Relaxed crystal structures

LiBaYSe3 (Cmcm), relaxed in r2SCAN+rVV10:
{"group": "Cmcm", "cell": {"a": 4.235, "b": 13.912, "c": 10.663}, "sites": [["Li", "4c", 0, 0.4702, 0.25], ["Ba", "4c", 0, 0.7462, 0.25], ["Y", "4a", 0, 0, 0], ["Se", "4c", 0, 0.0684, 0.25], ["Se", "8f", 0, 0.366, 0.0588]]}

BaZn2Se3 (Pmn21), relaxed in r2SCAN+rVV10:
{"group": "Pmn2_1", "cell": {"a": 4.178, "b": 11.766, "c": 6.649}, "sites": [["Ba", "2a", 0, 0.5969, 0.41], ["Zn", "2a", 0, 0.0293, -0.0409], ["Zn", "2a", 0, 0.2523, 0.4702], ["Se", "2a", 0, 0.0612, 0.3289], ["Se", "2a", 0, 0.2204, 0.8288], ["Se", "2a", 0, 0.6246, 0.8976]]}

BaZn4Se5 (P-4m2), relaxed in r2SCAN+rVV10:
{"group": "P-4m2", "cell": {"a": 3.992, "c": 15.07}, "sites": [["Ba", "1c", 0.5, 0.5, 0.5], ["Zn", "2g", 0, 0.5, 0.9065], ["Zn", "2g", 0, 0.5, 0.2797], ["Se", "1a", 0, 0, 0], ["Se", "2f", 0.5, 0.5, 0.1867], ["Se", "2e", 0, 0, 0.3775]]}

BaCd4S5 (P-4m2), relaxed in r2SCAN+rVV10:
{"group": "P-4m2", "cell": {"a": 4.006, "c": 15.864}, "sites": [["Ba", "1c", 0.5, 0.5, 0.5], ["Cd", "2g", 0, 0.5, 0.9035], ["Cd", "2g", 0, 0.5, 0.2891], ["S", "1a", 0, 0, 0], ["S", "2f", 0.5, 0.5, 0.1929], ["S", "2e", 0, 0, 0.3907]]}

BaCd2Zn2Se5 (P-4m2), relaxed in r2SCAN+rVV10:
{"group": "P-4m2", "cell": {"a": 4.076, "c": 15.808}, "sites": [["Ba", "1c", 0.5, 0.5, 0.5], ["Zn", "2g", 0, 0.5, 0.9131], ["Cd", "2g", 0, 0.5, 0.2772], ["Se", "1a", 0, 0, 0], ["Se", "2f", 0.5, 0.5, 0.173], ["Se", "2e", 0, 0, 0.3857]]}

BaHg2Zn2S5 (P2221), relaxed in r2SCAN+rVV10:
{"group": "P222_1", "cell": {"a": 5.575, "b": 14.906, "c": 5.597}, "sites": [["Ba", "2b", 0.7443, 0.5, 0], ["Hg", "2c", 0, 0.0927, 0.25], ["Hg", "2d", 0.5, 0.2792, 0.25], ["Zn", "2d", 0.5, 0.9039, 0.25], ["Zn", "2c", 0, 0.7133, 0.25], ["S", "2a", 0.2879, 0, 0], ["S", "4e", 0.2451, 0.189, 0.5347], ["S", "4e", 0.7678, 0.3833, 0.5107]]}

BaCd2Zn2Se4S (P-4m2), relaxed in r2SCAN+rVV10:
{"group": "P-4m2", "cell": {"a": 4.044, "c": 15.619}, "sites": [["Ba", "1c", 0.5, 0.5, 0.5], ["Zn", "2g", 0, 0.5, 0.9208], ["Cd", "2g", 0, 0.5, 0.2734], ["S", "1a", 0, 0, 0], ["Se", "2f", 0.5, 0.5, 0.1671], ["Se", "2e", 0, 0, 0.3839]]}

BaMg2Cd2Te5 (P-4m2), relaxed in r2SCAN:
{"group": "P-4m2", "cell": {"a": 4.488, "c": 17.452}, "sites": [["Ba", "1c", 0.5, 0.5, 0.5], ["Mg", "2g", 0, 0.5, 0.9051], ["Cd", "2g", 0, 0.5, 0.2869], ["Te", "1a", 0, 0, 0], ["Te", "2f", 0.5, 0.5, 0.189], ["Te", "2e", 0, 0, 0.3895]]}

BaCa4Se5 (R-3m), relaxed in r2SCAN:
{"group": "R-3m", "cell": {"a": 4.291, "c": 52.833}, "sites": [["Ba", "3a", 0, 0, 0], ["Ca", "6c", 0, 0, 0.4043], ["Ca", "6c", 0, 0, 0.1986], ["Se", "6c", 0, 0, 0.2941], ["Se", "6c", 0, 0, 0.1028], ["Se", "3b", 0, 0, 0.5]]}

BaCd4Se2S3 (P-4m2), relaxed in r2SCAN+rVV10:
{"group": "P-4m2", "cell": {"a": 4.102, "c": 15.884}, "sites": [["Ba", "1c", 0.5, 0.5, 0.5], ["Cd", "2g", 0, 0.5, 0.9067], ["Cd", "2g", 0, 0.5, 0.2795], ["S", "1a", 0, 0, 0], ["S", "2f", 0.5, 0.5, 0.1864], ["Se", "2e", 0, 0, 0.3868]]}
